Relaxed crystal structures

Mn2Cr3S6 (C2/m), relaxed in r2SCAN:
{"group": "C2/m", "cell": {"a": 18.379, "b": 3.554, "c": 7.202, "beta": 124.86}, "sites": [["Cr", "2a", 0, 0, 0], ["Cr", "4i", 0.3352, 0, 0.0033], ["Mn", "4i", 0.3434, 0, 0.5028], ["S", "4i", 0.1648, 0, 0.2454], ["S", "4i", 0.4949, 0, 0.2209], ["S", "4i", 0.8262, 0, 0.2314]]}
